Computed properties of As4Se3O4 (Amm2)

This crystal was built from Bi4Se3O4 (Amm2; itself a constructed crystal) by replacing Bi by As.

We optimised the atoms and lattice with plane-wave r2SCAN in VASP, keeping the symmetry. For comparison we relaxed it with PBEsol (VASP) and the machine-learned potential SevenNet-l3i5.

Computing times, on virtual CPUs of a shared Intel Xeon server
Method | k-points | One run
r2SCAN (VASP) | 4×9×9 | not given
r2SCAN (GPAW) | 4×9×9 | 12 min on 8 CPUs
PBEsol (VASP) | 4×9×9 | not given
r2SCAN+rVV10 (VASP) | 4×9×9 | not given
SCAN+rVV10 (VASP) | 4×9×9 | not given
HSE06 (VASP) | 2×5×5 | not given
SevenNet-l3i5 | n/a | under 1 s on 1 CPU
One run is the wall time to compute the 11-atom cell from scratch, at fixed geometry with those k-points, plus any analysis of its bands, orbitals and charges, which differs between methods.

A machine-learned potential finds that this structure, once disturbed, distorts and gains at least 253 meV per atom. The density of states is a broadened average over interpolated bands, and can be 20% or more from the value at the Fermi level itself.

Property | Method and value
Formation energy (eV/atom) | r2SCAN gives −0.387, PBEsol gives −0.495, SevenNet-l3i5 gives −0.480
Volume per atom (Å³) | r2SCAN gives 16.67, PBEsol gives 15.81, SevenNet-l3i5 gives 17.01
Density of states within 0.4 eV of E_F (states/eV per atom) | r2SCAN gives 0.08, PBEsol gives 0.10

It has no band gap in r2SCAN, and the states at the Fermi level are mainly As p and Se p. In GPAW, r2SCAN gives a formation energy of −0.343 eV/atom.

At 0 K, SevenNet-l3i5 finds it unstable, with imaginary vibration at the zone centre (down to 124i cm⁻¹).

The crystal is orthorhombic (Amm2). Its primitive cell in POSCAR format:
As4Se3O4
1.0
7.8896 0 0
0 1.733 6.7043
0 -1.733 6.7043
O Se As
4 3 4
Direct
0 0.5805 0.5805
0.5 0.6146 0.6146
0.2486 0.0842 0.0842
0.7514 0.0842 0.0842
0 0.2805 0.2805
0.3501 0.3329 0.3329
0.6499 0.3329 0.3329
0 0.0227 0.0227
0.5 0.0431 0.0431
0.2295 0.6976 0.6976
0.7705 0.6976 0.6976